Relaxed structures: amorphous Sn13Sb8Te79

A learned potential made each cell by melting and quenching, and DFT then relaxed it at 0 K.

A cell of the glass, with its volume free (8 Sb, 13 Sn and 79 Te atoms), relaxed in r2SCAN+rVV10:
100
Lattice="15.2838 0 0 0 15.2838 0 0 0 15.2838" pbc="T T T"
Te 10.965 0.817 0.2
Sn 14.028 8.452 0.365
Te 0.258 3.747 0.471
Sb 2.085 15.052 0.542
Te 11.983 10.975 0.84
Te 5.581 6.005 0.892
Sn 4.4 8.728 0.977
Te 5.489 13.811 1.121
Te 7.146 9.962 1.177
Sb 11.553 3.553 1.346
Te 9.042 4.858 1.273
Te 15.005 1.04 1.455
Sn 9.862 7.652 1.751
Te 4.092 1.258 1.895
Sn 3.535 11.761 1.952
Te 12.7 6.572 2.227
Te 10.21 12.793 2.187
Te 2.595 3.765 2.348
Te 7.998 1.308 2.444
Te 0.365 9.566 2.677
Te 14.674 12.205 2.692
Te 5.451 6.994 3.493
Sn 7.198 13.837 3.543
Te 1.757 13.464 3.595
Te 6.284 3.149 3.736
Te 12.037 14.341 3.674
Te 11.172 10.099 3.909
Te 5.557 11.054 3.946
Te 13.858 3.295 3.98
Sb 1.1 1.935 4.192
Te 10.02 2.061 4.433
Sn 13.614 8.384 4.413
Te 7.916 7.829 4.696
Sb 8.83 5.127 4.982
Te 4.836 14.822 5.106
Te 0.21 6.342 5.24
Te 4.003 4.924 5.258
Te 14.004 0.648 5.663
Sn 12.559 12.203 5.671
Te 2.602 8.124 5.824
Sb 6.057 2.019 6.333
Te 11.228 6.008 6.346
Sb 1.469 10.659 6.314
Te 8.521 0.541 6.364
Te 12.203 3.303 6.366
Te 10.293 9.044 6.438
Te 4.549 10.33 6.437
Te 8.468 11.192 6.618
Te 1.806 3.428 6.684
Te 13.886 9.842 6.941
Te 14.99 13.522 6.928
Te 6.179 13.684 7.277
Te 5.272 6.141 7.439
Te 7.517 4.515 7.596
Te 10.452 12.846 7.616
Te 2.787 1.083 7.999
Te 14.66 6.566 7.997
Sn 14.688 3.743 8.587
Te 10.302 2.545 8.861
Te 11.96 0.134 9.087
Te 1.655 10.897 9.155
Te 4.424 14.204 9.514
Te 13.917 13.121 9.569
Te 3.858 9.352 9.681
Sn 14.739 0.711 9.961
Te 11.776 8.324 10.122
Te 3.534 2.927 10.219
Sb 9.903 6.182 10.153
Te 7.312 8.035 10.172
Te 7.309 12.229 10.336
Te 6.296 1.103 10.424
Te 12.145 4.13 10.365
Te 2.55 6.882 10.358
Te 9.109 10.141 10.616
Te 13.974 6.864 11.025
Te 0.993 4.065 11.06
Te 8.369 3.015 11.611
Te 10.188 14.73 11.672
Te 2.21 14.91 11.651
Te 4.703 5.074 12.233
Te 11.809 12.542 12.205
Te 14.888 9.69 12.388
Sn 1.881 8.034 12.849
Te 14.199 0.781 12.851
Sb 11.666 2.032 12.936
Te 2.871 12.496 12.889
Te 9.544 5.868 13.004
Sn 6.67 7.377 13.036
Te 6.54 12.602 12.958
Sn 5.706 0.617 13.331
Te 4.283 9.441 13.406
Te 2.711 1.55 13.604
Te 6.541 3.482 13.737
Te 8.325 10.035 13.902
Te 10.628 8.234 14.097
Te 8.595 14.473 14.053
Te 0.507 11.75 14.186
Te 12.904 4.401 14.281
Sn 13.202 13.72 14.555
Te 1.144 6.72 15.222

A cell of the glass, with its volume free (8 Sb, 13 Sn and 79 Te atoms), relaxed in r2SCAN+rVV10:
100
Lattice="15.161 0 0 0 15.161 0 0 0 15.161" pbc="T T T"
Te 1.105 10.196 0.005
Te 12.952 4.407 0.197
Te 6.472 2.623 0.285
Sb 3.256 7.591 0.446
Te 12.201 14.705 0.426
Sb 0.357 2.939 0.635
Te 2.889 1.069 1.234
Te 5.07 5.528 1.179
Te 12.274 8.385 1.158
Te 9.154 11.216 1.246
Sb 0.925 14.006 1.493
Te 9.13 5.267 1.875
Te 10.492 2.016 1.992
Te 4.632 9.601 2.065
Te 5.646 13.34 2.094
Te 0.801 6.551 2.227
Te 14.023 0.752 2.262
Sn 7.081 7.466 2.294
Te 13.513 12.001 2.584
Sb 14.693 9.358 2.752
Te 6.213 2.672 3.352
Sn 3.241 3.882 3.437
Te 12.625 3.92 3.555
Sn 4.37 0.225 3.717
Sn 11.015 6.658 3.736
Te 8.969 0.748 4
Te 2.168 10.214 4.024
Te 9.252 9.229 4.064
Te 7.181 12.345 4.167
Te 1.805 13.713 4.282
Te 10.65 13.7 4.546
Te 0.35 4.826 4.747
Te 0.467 0.806 5.299
Te 2.964 6.176 5.278
Te 13.617 8.532 5.279
Te 9.049 4.891 5.405
Te 6.404 6.523 5.434
Sn 11.64 10.707 5.368
Te 5.404 10.557 5.744
Te 6.637 14.659 5.837
Te 3.276 1.957 6.003
Te 11.475 3.285 5.984
Te 6.069 2.568 6.322
Te 0.72 10.388 6.398
Sb 7.743 8.823 6.485
Te 13.749 12.797 7
Te 11.583 14.713 7.144
Te 14.991 3.523 7.349
Te 2.577 12.658 7.409
Te 12.759 5.481 7.531
Te 10.202 7.208 7.624
Sn 2.723 4.54 7.81
Te 3.713 9.005 7.775
Te 11.064 9.825 8.086
Te 9.063 1.183 8.175
Te 5.797 5.449 8.262
Sn 5.671 12.875 8.267
Sn 0.561 14.809 8.261
Te 8.574 12.464 9.13
Te 5.877 8.117 9.27
Te 14.271 7.408 9.391
Te 12.948 0.734 9.627
Te 9.502 3.515 9.586
Te 5.62 0.327 9.659
Sb 2.189 10.95 9.743
Te 13.61 11.461 9.684
Te 2.376 2.129 10.133
Te 1.751 6.349 10.101
Sn 8.476 15.044 10.82
Te 12.983 3.839 10.865
Te 8.623 6.626 10.861
Te 4.652 11.654 10.948
Te 0.49 13.102 10.88
Te 4.629 5.487 11.079
Te 8.095 10.755 11.282
Sn 3.527 14.33 11.358
Te 10.107 8.873 11.523
Te 11.494 14.525 11.57
Sn 0.574 3.763 11.711
Te 12.956 6.587 11.712
Te 4.32 2.913 12.046
Te 9.048 2.543 12.24
Te 13.514 9.787 12.262
Te 1.185 9.193 12.535
Te 4.346 8.662 13.123
Sn 12.056 1.867 13.241
Te 7.347 13.695 13.345
Te 0.124 1.401 13.436
Te 7.336 6.179 13.375
Te 1.737 5.071 14.007
Te 14.159 13.46 13.996
Te 4.873 14.817 13.991
Te 10.522 12.08 14.186
Te 9.912 5.623 14.375
Te 3.022 12.485 14.594
Sb 5.481 10.729 14.732
Sb 14.511 6.722 14.913
Te 8.079 8.95 15.013
Sn 13.066 10.978 14.994
Te 8.642 0.965 15.072

A cell of the glass, with its volume free (8 Sb, 13 Sn and 79 Te atoms), relaxed in r2SCAN+rVV10:
100
Lattice="15.2797 0 0 0 15.2797 0 0 0 15.2797" pbc="T T T"
Te 0.465 5.195 0.218
Te 2.651 13.258 0.376
Sn 13.862 13.759 0.443
Te 9.296 5.516 0.519
Sn 3.184 4.759 0.614
Sn 4.036 10.753 0.571
Te 9.743 12.864 0.714
Te 3.845 2.024 0.879
Sn 0.174 9.668 0.997
Sn 11.795 2.11 1.324
Te 14.62 1.042 1.391
Te 5.85 14.058 1.642
Te 8.432 2.109 1.75
Te 6.87 6.208 1.699
Te 10.088 9.366 2.401
Sn 7.168 9.05 2.488
Te 11.43 6.713 2.631
Te 13.382 12.167 2.701
Te 5.779 2.583 2.792
Te 3.485 6.17 2.994
Sb 8.392 14.787 3.019
Te 12.819 4.157 3.149
Te 0.446 7.623 3.123
Sn 1.305 11.693 3.129
Te 4.129 10.433 3.373
Sn 14.006 14.856 4.001
Sn 1.391 4.224 4.07
Te 13.241 8.301 4.148
Te 11.122 0.51 4.252
Te 1.855 14.346 4.313
Sb 5.228 13.082 4.413
Te 7.777 11.759 4.746
Te 9.026 4.104 5.094
Te 6.713 0.501 5.212
Te 7.019 7.639 5.209
Sb 5.21 4.796 5.398
Te 14.706 2.002 5.625
Te 3.397 2.542 5.616
Sn 11.872 2.997 5.75
Te 0.782 10.438 5.803
Te 9.947 6.564 6.148
Te 1.087 6.072 6.325
Te 3.27 9.352 6.327
Te 10.672 13.515 6.397
Te 13.456 13.144 6.623
Te 6.952 9.967 6.743
Te 12.544 5.701 6.925
Sb 1.53 13.188 6.944
Te 10.892 9.577 6.968
Te 7.069 3.643 7.324
Te 4.28 12.518 7.382
Te 3.641 6.091 7.461
Te 7.586 14.862 7.733
Sn 14.192 0.361 7.908
Te 13.407 9.278 8.08
Sb 2.605 3.323 8.307
Te 4.949 15.184 8.547
Te 11.73 1.565 8.629
Te 10.107 11.716 8.555
Te 1.65 0.359 8.802
Te 2.772 9.323 9.169
Te 8.658 6.325 9.446
Te 5.092 2.84 9.512
Te 14.396 3.678 9.578
Sb 11.729 4.606 9.594
Te 15.268 6.354 9.747
Te 8.644 2.513 9.989
Te 5.353 9.037 10.113
Te 0.687 12.163 10.202
Te 5.425 6.183 10.39
Te 6.885 12.181 10.439
Te 13.584 13.592 10.462
Te 9.195 8.705 10.684
Sb 12.456 9.464 10.707
Te 8.548 0.09 11.286
Te 13.046 6.714 11.458
Te 0.012 9.783 11.497
Te 3.046 6.196 11.921
Sn 8.529 4.744 12.032
Te 2.492 3.078 12.061
Te 4.711 12.629 12.07
Te 9.034 12 12.219
Te 13.769 0.342 12.347
Te 10.959 3.211 12.331
Te 4.879 0.061 12.758
Te 2.163 0.413 13.122
Te 15.244 3.724 13.122
Te 9.334 7.25 13.515
Te 6.537 3.385 13.679
Te 12.469 10.687 13.95
Te 8.389 1.039 13.954
Te 11.733 14.486 14.042
Te 4.969 6.031 14.085
Te 0.439 12.2 14.24
Sb 7.349 13.101 14.491
Te 12.273 4.267 14.574
Te 13.52 8.257 14.691
Te 2.463 8.823 14.703
Te 6.584 10.245 14.768
Sn 9.817 10.032 14.91

A cell of the glass, with its volume free (8 Sb, 13 Sn and 79 Te atoms), relaxed in r2SCAN+rVV10:
100
Lattice="15.2139 0 0 0 15.2139 0 0 0 15.2139" pbc="T T T"
Te 2.37 3.545 0.004
Te 14.389 9.004 0.234
Sn 3.495 7.486 0.385
Te 7.395 2.533 0.454
Te 13.384 4.972 0.475
Te 6.574 10.441 0.498
Te 13.799 0.436 1.001
Sb 9.405 4.754 1.288
Te 0.536 13.668 1.355
Sb 2.611 11.217 1.55
Te 5.044 5.181 1.617
Te 11.615 6.872 1.948
Te 3.761 1.136 1.965
Te 9.485 10.52 2.355
Te 4.601 9.385 2.456
Te 1.113 6.815 2.635
Te 7.262 6.614 2.66
Te 7.261 14.026 2.925
Te 15.127 1.987 3.05
Te 11.107 2.455 3.02
Te 11.44 14.459 3.056
Te 11.993 11.611 3.235
Sb 6.166 1.393 3.389
Sn 13.303 4.4 3.544
Te 0.497 9.485 3.515
Te 9.807 7.953 4.115
Te 3.621 13.04 4.173
Te 2.888 5.696 4.466
Te 14.732 12.513 4.532
Sn 2.552 0.803 4.674
Te 9.335 14.39 4.941
Te 7.121 10.415 4.961
Te 9.381 3.154 5.14
Sn 13.83 0.075 5.323
Te 1.426 3.513 5.44
Te 10.527 5.664 5.711
Te 2.52 9.495 5.687
Sb 6.019 13.007 5.688
Te 5.692 3.969 5.823
Te 6.137 6.809 5.777
Te 13.45 8.411 5.95
Te 5.081 0.962 6.069
Sn 12.837 11.412 6.534
Sn 1.791 12.513 6.51
Te 13.448 3.134 6.672
Te 9.171 10.43 6.852
Te 0.939 0.019 7.15
Te 11.664 14.391 7.188
Sn 10.939 1.987 7.601
Sn 0.525 8.768 7.669
Te 4.583 6.845 8.118
Sn 4.286 9.931 8.14
Te 4.272 12.832 8.127
Te 0.942 5.948 8.19
Te 8.596 6.133 8.265
Te 8.45 0.597 8.372
Sn 5.329 4.092 8.648
Sn 13.39 5.339 8.63
Te 12.307 7.976 8.562
Te 15.146 11.504 8.598
Te 7.962 11.997 8.912
Te 2.994 2.55 9.234
Te 10.483 4.355 9.263
Te 6.573 9.763 9.829
Te 7.367 2.487 10.025
Te 2.306 9.589 10.287
Sb 4.963 0.201 10.538
Te 14.744 0.592 10.498
Te 10.887 11.195 10.553
Te 12.141 1.713 10.659
Te 7.403 6.246 10.85
Te 2.556 13.827 10.939
Te 10.221 14.863 11.088
Te 9.35 8.864 11.341
Te 13.64 4.703 11.404
Te 0.992 6.026 11.447
Te 3.764 7.42 11.412
Te 6.868 13.472 11.672
Te 11.581 7.071 11.793
Sn 4.566 11.616 11.868
Te 13.125 10.355 11.958
Sb 2.919 3.273 12.11
Sb 9.642 4.92 12.356
Te 15.171 12.442 12.727
Te 0.498 1.882 12.787
Te 4.746 1.302 13.127
Te 8.83 1.836 13.36
Te 5.345 8.766 13.526
Te 11.541 14.138 13.534
Te 8.747 11.245 13.721
Sn 5.935 4.532 14.079
Te 1.947 14.187 14.063
Te 1.133 5.903 14.366
Te 8.313 6.379 14.438
Te 11.313 3.308 14.525
Te 1.674 9.678 14.507
Sb 13.179 11.563 14.588
Te 4.349 12.62 14.871
Te 9.327 13.673 15.092
Te 10.508 9.459 15.178

A cell of the glass, with its volume free (8 Sb, 13 Sn and 79 Te atoms), relaxed in r2SCAN+rVV10:
100
Lattice="15.194 0 0 0 15.194 0 0 0 15.194" pbc="T T T"
Te 10.936 6.887 0.09
Te 3.234 2.596 0.159
Te 14.079 2.33 0.328
Te 11.734 10.671 0.521
Te 6.418 10.553 1.046
Te 6.862 15.047 0.978
Te 2.56 10.009 1.15
Sb 0.518 4.431 1.702
Sb 0.112 8.675 1.716
Sn 4.238 7.362 1.766
Te 9.216 8.297 1.775
Sn 0.771 0.588 1.93
Te 11.491 4.711 1.889
Te 10.084 12.385 1.92
Sb 3.361 13.028 2.19
Te 7.757 5.854 2.424
Te 11.578 0.103 2.575
Te 3.713 0.552 2.847
Te 3.963 4.529 3.007
Te 13.687 5.964 2.976
Te 6.349 3.187 3.128
Te 14.798 13.442 3.22
Te 1.727 7.066 3.44
Te 5.85 12.183 3.645
Te 0.156 2.614 3.973
Te 12.266 2.367 4.107
Te 8.237 0.024 4.222
Te 11.488 8.188 4.3
Te 6.021 8.268 4.406
Sb 12.019 13.498 4.753
Te 9.303 2.504 4.9
Te 15.079 10.35 4.951
Te 1.806 13.358 5.008
Te 9.97 10.284 5.173
Te 4.359 10.402 5.202
Sb 5.408 0.985 5.643
Te 9.031 6.014 5.668
Sn 4.414 6.054 5.775
Te 13.792 8.129 6.05
Te 3.043 2.697 6.152
Te 9.344 13.625 6.224
Te 13.128 0.252 6.464
Sn 8.012 8.688 6.662
Te 13.4 4.455 6.885
Te 6.827 4.978 7.053
Te 4.291 13.981 7.119
Sb 0.552 11.665 7.339
Te 6.56 11.151 7.493
Sb 1.865 0.446 7.55
Sn 10.103 1.101 7.575
Te 13.275 13.022 8.012
Te 6.992 1.711 8.107
Sn 1.303 5.395 8.128
Te 3.659 8.078 8.064
Te 11.072 4.154 8.455
Te 15.051 2.788 8.576
Te 10.246 9.231 8.675
Te 14.718 9.273 8.742
Te 3.936 4.062 8.811
Te 8.841 11.666 9.1
Te 3.539 10.764 9.333
Sn 6.418 7.614 9.391
Te 6.812 14.417 9.445
Te 2.462 1.556 10.1
Te 11.138 14.614 10.083
Te 1.217 14.099 10.511
Sn 12.953 7.035 10.57
Sb 11.956 2.749 10.772
Te 9.091 3.029 10.848
Te 9.391 7.599 10.825
Te 0.518 5.887 10.873
Te 1.173 10.174 10.922
Te 5.305 5.455 11.036
Sn 3.069 7.596 11.243
Te 12.214 11.211 11.251
Te 3.672 13.171 11.338
Te 8.719 0.061 11.474
Te 5.581 9.689 11.517
Te 5.967 1.915 12.377
Te 13.589 9.173 12.635
Te 12.371 4.951 12.676
Te 8.384 12.418 12.661
Te 12.82 13.521 12.828
Te 15.133 1.783 13.014
Sn 10.105 9.667 13.041
Sn 9.433 5.202 13.081
Te 1.856 3.904 13.21
Te 3.79 0.329 13.481
Te 2.88 11.265 13.709
Te 7.196 8.979 13.803
Te 10.807 0.775 14.027
Te 3.028 6.687 14.265
Te 0.26 6.902 14.668
Te 5.151 12.772 14.921
Sn 9.08 13.882 14.938
Te 1.501 13.982 14.943
Te 6.543 5.688 15.001
Sn 6.382 2.713 15.115
Te 9.385 2.944 15.105
Te 13.976 12.393 15.104

A cell of the glass, with its volume free (8 Sb, 13 Sn and 79 Te atoms), relaxed in r2SCAN+rVV10:
100
Lattice="15.2338 0 0 0 15.2338 0 0 0 15.2338" pbc="T T T"
Te 5.963 13.682 0.396
Te 10.869 14.35 0.496
Te 9.656 7.048 0.649
Te 2.82 1.052 0.655
Te 1.906 12.688 0.662
Te 4.488 7.235 0.876
Te 12.431 8.81 0.895
Te 14.306 10.983 0.894
Te 3.598 3.721 0.983
Te 7.604 4.524 0.994
Te 3.207 10.023 1.018
Te 15.164 1.342 1.491
Te 13.137 5.002 1.749
Te 0.465 6.964 1.726
Te 8.343 9.272 1.73
Te 8.57 13.463 1.786
Te 11.329 2.784 2.011
Te 6.404 2.409 2.528
Sn 9.586 5.029 3.017
Sn 5.918 8.401 3.012
Sn 2.685 5.281 3.284
Te 8.617 0.841 3.376
Te 0.596 9.985 3.356
Te 6.024 11.3 3.394
Te 13.453 14.513 3.417
Te 4.066 0.272 3.901
Te 11.484 9.16 4.026
Te 0.869 3.176 4.152
Sn 13.754 4.855 4.55
Te 2.145 13.694 4.675
Te 7.276 6.702 4.854
Te 8.236 3.247 5.028
Te 3.223 8.02 4.963
Te 12.313 2.403 5.14
Te 13.675 10.412 5.108
Te 11.716 12.96 5.087
Te 7.802 12.653 5.321
Te 4.329 4.027 5.477
Te 11.242 6.595 5.545
Te 15.171 15.232 5.505
Sn 3.722 10.937 5.742
Sb 7.848 9.607 5.899
Te 0.202 6.989 6.223
Te 5.547 0.587 6.32
Te 9.995 14.962 6.301
Sb 5.02 6.496 6.711
Te 10.501 3.709 6.8
Sn 1.681 3.897 6.932
Te 5.521 13.222 7.305
Te 1.38 11.198 7.575
Te 12.973 7.367 7.709
Te 5.681 9.777 7.676
Te 2.349 1.219 7.811
Sb 10.273 11.657 7.965
Sn 13.869 13.276 7.962
Te 9.56 8.966 8.089
Sb 1.783 8.467 8.284
Te 11.803 0.189 8.444
Te 14.326 3.844 8.626
Te 7.289 3.869 8.892
Te 2.995 5.507 9.165
Sn 7.591 0.126 9.257
Te 3.439 13.425 9.424
Te 7.113 6.586 9.619
Sn 0.381 1.623 9.723
Te 12.379 11.346 9.812
Te 8.584 12.71 10.037
Te 14.887 8.246 10.17
Sb 4.154 2.615 10.332
Te 11.247 6.333 10.396
Te 11.311 3.602 10.514
Te 14.569 14.483 10.61
Te 3.956 9.501 10.834
Te 5.165 15.054 10.942
Sn 0.522 5.48 11.025
Sn 11.221 13.927 11.031
Te 7.065 9.664 11.333
Sb 8.41 3.608 11.505
Sb 4.819 6.563 11.452
Te 8.655 0.855 11.895
Te 1.825 2.423 11.993
Te 0.888 10.679 12.017
Te 9.925 9.464 12.123
Te 5.474 3.791 12.648
Te 9.604 6.813 12.761
Te 12.604 1.941 13.182
Te 2.419 12.777 13.182
Te 2.193 6.627 13.335
Te 13.293 11.657 13.324
Te 6.741 12.121 13.282
Te 13.546 5.453 13.388
Te 13.306 8.246 13.423
Sn 4.446 10.461 13.533
Te 6.268 8.09 13.656
Te 10.619 11.956 14.166
Te 5.596 0.906 14.516
Sn 0.782 8.942 14.546
Te 10.271 2.938 14.589
Te 13.924 15.152 14.674
Sb 0.662 4.842 15.053
